Relaxed structures: P-62m TaN(10-10) on R-3c GaF3(01-12)

5 cells of TaN(10-10) on 3 of GaF3(01-12), with [1-210] along [01-1-1]; the film is strained by +0.2% and −0.3% in the plane and +0.0% along its normal. The learned potential PET-MAD placed the film on the substrate, for up to three pairs of terminations. DFT then relaxed up to 6 Å on each side of the interface, with the rest of the substrate held and the rest of the film rigid, and the same atoms of each slab alone.

The strained slab of P-62m TaN(10-10) alone (45 N and 45 Ta atoms), relaxed in r2SCAN+rVV10:
90
Lattice="0 5.2051 0 -14.4874 0 0 0 0 25.6" pbc="T T F"
Ta -11.629 0.289 6.931
Ta -8.732 0.289 6.931
Ta -5.834 0.289 6.931
Ta -2.937 0.289 6.931
Ta -0.039 0.289 6.931
N -11.629 2.196 7.024
N -8.731 2.196 7.024
N -5.834 2.196 7.024
N -2.937 2.196 7.024
N -0.039 2.196 7.024
Ta -13.078 2.775 8.391
Ta -10.18 2.775 8.391
Ta -7.283 2.775 8.391
Ta -4.385 2.775 8.391
Ta -1.488 2.775 8.391
N -11.629 4.422 8.635
N -8.731 4.422 8.635
N -5.834 4.422 8.635
N -2.936 4.422 8.635
N -0.039 4.422 8.635
N -11.629 1.789 9.69
N -8.731 1.789 9.69
N -5.834 1.789 9.69
N -2.937 1.789 9.69
N -0.039 1.789 9.69
Ta -13.078 0.209 9.915
Ta -10.18 0.209 9.915
Ta -7.283 0.209 9.915
Ta -4.385 0.209 9.915
Ta -1.488 0.209 9.915
Ta -11.629 2.806 11.428
Ta -8.732 2.806 11.428
Ta -5.834 2.806 11.428
Ta -2.937 2.806 11.428
Ta -0.039 2.806 11.428
N -11.629 4.845 11.414
N -8.732 4.845 11.414
N -5.834 4.845 11.414
N -2.937 4.845 11.414
N -0.039 4.845 11.414
Ta -13.078 0.194 12.914
Ta -10.181 0.194 12.914
Ta -7.283 0.194 12.914
Ta -4.386 0.194 12.914
Ta -1.488 0.194 12.914
N -11.629 1.774 13.18
N -8.732 1.774 13.18
N -5.834 1.774 13.18
N -2.937 1.774 13.18
N -0.04 1.774 13.18
N -11.629 4.377 14.147
N -8.732 4.377 14.147
N -5.834 4.377 14.147
N -2.937 4.377 14.147
N -0.04 4.377 14.147
Ta -13.077 2.796 14.423
Ta -10.18 2.796 14.423
Ta -7.283 2.796 14.423
Ta -4.385 2.796 14.423
Ta -1.488 2.796 14.423
Ta -11.629 0.196 15.902
Ta -8.731 0.196 15.902
Ta -5.834 0.196 15.902
Ta -2.936 0.196 15.902
Ta -0.039 0.196 15.902
N -11.627 2.24 15.935
N -8.729 2.24 15.935
N -5.832 2.24 15.935
N -2.934 2.24 15.935
N -0.037 2.24 15.935
Ta -13.075 2.852 17.43
Ta -10.178 2.852 17.43
Ta -7.28 2.852 17.43
Ta -4.383 2.852 17.43
Ta -1.486 2.852 17.43
N -11.627 4.437 17.767
N -8.73 4.437 17.767
N -5.832 4.437 17.767
N -2.935 4.437 17.767
N -0.037 4.437 17.767
Ta -13.077 0.43 18.695
Ta -10.18 0.43 18.695
Ta -7.282 0.43 18.695
Ta -4.385 0.43 18.695
Ta -1.487 0.43 18.695
N -11.625 1.888 18.717
N -8.727 1.888 18.717
N -5.83 1.888 18.717
N -2.932 1.888 18.717
N -0.035 1.888 18.717
